Relaxed structures from a DFT study of the gas-phase ligand exchange PtCl2(CO)2 + SiH2I2 → PtClI(CO)2 + SiH2ClI

They can include metastable forms and fragments. Learned potentials proposed many of the starting structures.

The reactants' complex (2 C, 2 Cl, 2 H, 2 I, 2 O, 1 Pt and 1 Si atoms, singlet), relaxed in ωB97X-D3(BJ):
12
pbc="F F F"
Pt 1.119 -0.939 -0.379
C 0.065 -1.761 -1.742
O -0.546 -2.285 -2.532
C 1.925 0.418 -1.453
O 2.439 1.211 -2.069
Cl 2.358 -0.073 1.335
Cl 0.249 -2.533 1.008
I -0.218 2.837 0.261
Si -1.516 1.149 1.401
H -2.483 1.836 2.279
H -0.618 0.242 2.131
I -2.774 -0.103 -0.24
